Relaxed structures: In0.375Al0.125Ga0.5Sb/Al0.8125Ga0.1875Sb on In0.1875Ga0.8125Sb(001)

Each layer is strained to the substrate's lattice, and an alloy is one quasirandom cell.

Bulk In0.375Al0.125Ga0.5Sb, strained in its (001) plane (2 Al, 8 Ga, 6 In and 16 Sb atoms), relaxed in r2SCAN+rVV10:
32
Lattice="8.7497 0 0 0 8.7497 0 0 0 12.7158" pbc="T T T"
Ga 4.383 4.413 0.74
In 8.746 4.402 0.743
In 8.743 8.72 0.747
In 4.381 8.729 0.751
Sb 2.292 4.457 2.344
Sb 6.462 4.462 2.36
Sb 2.186 8.668 2.464
Sb 6.563 8.656 2.479
In 2.227 2.226 4.02
In 6.525 2.222 4.025
Al 2.219 6.524 4.017
Ga 6.524 6.519 4.026
Sb 8.739 6.457 5.507
Sb 4.381 6.555 5.616
Sb 0.002 2.29 5.675
Sb 4.375 2.181 5.783
Ga 4.379 4.409 7.203
Ga 8.745 4.419 7.199
Ga 4.381 8.704 7.21
In 8.747 8.706 7.198
Sb 2.188 4.398 8.71
Sb 6.56 4.392 8.72
Sb 2.289 8.728 8.813
Sb 6.466 8.74 8.822
Al 2.219 2.22 10.284
Ga 6.525 2.225 10.283
Ga 2.223 6.529 10.276
Ga 6.529 6.533 10.28
Sb 0.002 6.561 11.709
Sb 8.737 2.186 11.757
Sb 4.376 6.472 11.82
Sb 4.383 2.292 11.869

Bulk Al0.8125Ga0.1875Sb, strained in its (001) plane (Al0.8125Ga0.1875Sb), relaxed in r2SCAN+rVV10:
{"group": "C2", "cell": {"a": 12.374, "b": 12.374, "c": 12.254, "beta": 90.0}, "sites": [["Al", "2a", 0, 0.2505, 0], ["Al", "2b", 0, 0.2505, 0.5], ["Al", "2b", 0, 0.7495, 0.5], ["Al", "4c", 0.0001, 0.9998, 0.7503], ["Al", "4c", 0.2495, 0.5, 0.5], ["Al", "4c", 0.2495, 0.5, 0.0002], ["Al", "4c", 0.2497, 0.7499, 0.2495], ["Al", "4c", 0.2498, 0.7501, 0.7501], ["Ga", "2a", 0, 0.7495, 0], ["Ga", "4c", 0, 0.5003, 0.2497], ["Sb", "4c", 0.1242, 0.625, 0.875], ["Sb", "4c", 0.1246, 0.6246, 0.3744], ["Sb", "4c", 0.1246, 0.3754, 0.1255], ["Sb", "4c", 0.1247, 0.3755, 0.6258], ["Sb", "4c", 0.1247, 0.8745, 0.1242], ["Sb", "4c", 0.1251, 0.8749, 0.6247], ["Sb", "4c", 0.1251, 0.1251, 0.8753], ["Sb", "4c", 0.1252, 0.125, 0.375]]}

A superlattice of the two layers (22 Al, 15 Ga, 11 In and 48 Sb atoms), relaxed in r2SCAN:
96
Lattice="8.7497 0 0 0 8.7497 0 0 0 37.4553" pbc="T T T"
Ga 4.384 4.426 0.773
In 8.745 4.411 0.828
In 4.381 8.719 0.828
In 8.742 8.708 0.819
Sb 2.305 4.469 2.395
Sb 6.449 4.467 2.413
Sb 2.185 8.659 2.528
Sb 6.563 8.65 2.544
In 2.231 2.23 4.058
In 6.52 2.224 4.07
Al 2.22 6.521 4.074
Ga 6.519 6.515 4.083
Sb 8.738 6.454 5.552
Sb 0.003 2.295 5.707
Sb 4.378 6.554 5.666
Sb 4.373 2.18 5.823
Ga 4.377 4.405 7.239
Ga 8.745 4.416 7.234
Ga 4.38 8.705 7.246
In 8.749 8.71 7.227
Sb 2.188 4.394 8.739
Sb 6.559 4.391 8.746
Sb 2.288 8.73 8.842
Sb 6.466 8.741 8.848
Al 2.219 2.221 10.307
Ga 6.524 2.226 10.301
Ga 2.223 6.527 10.295
Ga 6.528 6.531 10.298
Sb 0.001 6.56 11.719
Sb 8.736 2.186 11.766
Sb 4.375 6.466 11.838
Sb 4.383 2.301 11.886
Ga 4.384 4.414 13.487
In 8.746 4.4 13.459
In 4.38 8.732 13.462
In 8.742 8.72 13.463
Sb 2.273 4.455 15.075
Sb 6.481 4.464 15.091
Sb 2.189 8.671 15.167
Sb 6.558 8.656 15.181
In 2.207 2.215 16.738
In 6.542 2.211 16.734
Al 2.203 6.536 16.721
Ga 6.541 6.533 16.737
Sb 8.744 6.537 18.244
Sb 4.377 6.549 18.287
Sb 8.746 2.203 18.424
Sb 4.378 2.198 18.467
Al 8.745 8.702 19.835
Ga 4.38 4.42 19.885
Al 8.746 4.417 19.87
Al 4.38 8.704 19.878
Sb 2.191 4.4 21.387
Sb 6.559 4.406 21.399
Sb 2.179 8.72 21.38
Sb 6.57 8.715 21.392
Al 2.189 2.186 22.883
Al 6.561 2.186 22.89
Al 2.188 6.56 22.933
Ga 6.561 6.559 22.939
Sb 0.001 2.187 24.415
Sb 4.374 2.191 24.421
Sb 4.381 6.558 24.449
Sb 8.743 6.561 24.446
Al 4.378 0.006 25.957
Al 8.748 0.006 25.954
Ga 4.377 4.37 25.951
Al 8.748 4.367 25.951
Sb 2.189 0 27.478
Sb 6.562 0.002 27.482
Sb 2.193 4.373 27.471
Sb 6.557 4.371 27.474
Al 2.189 2.189 29
Al 6.562 2.189 29.001
Al 2.189 6.56 29.001
Al 6.562 6.56 29.002
Sb 4.377 2.192 30.52
Sb 8.749 2.181 30.525
Sb 0.001 6.569 30.532
Sb 4.375 6.557 30.528
Al 4.376 0.004 32.045
Al 0.001 4.371 32.039
Ga 4.378 4.37 32.034
Al 0 0.005 32.076
Sb 2.199 4.361 33.55
Sb 2.208 0.017 33.589
Sb 6.544 0.007 33.592
Sb 6.553 4.367 33.553
Al 2.21 2.206 35.125
Al 6.541 2.204 35.123
Al 2.207 6.547 35.063
Ga 6.542 6.545 35.064
Sb 8.742 6.555 36.519
Sb 8.748 2.19 36.604
Sb 4.384 6.497 36.597
Sb 4.379 2.272 36.687
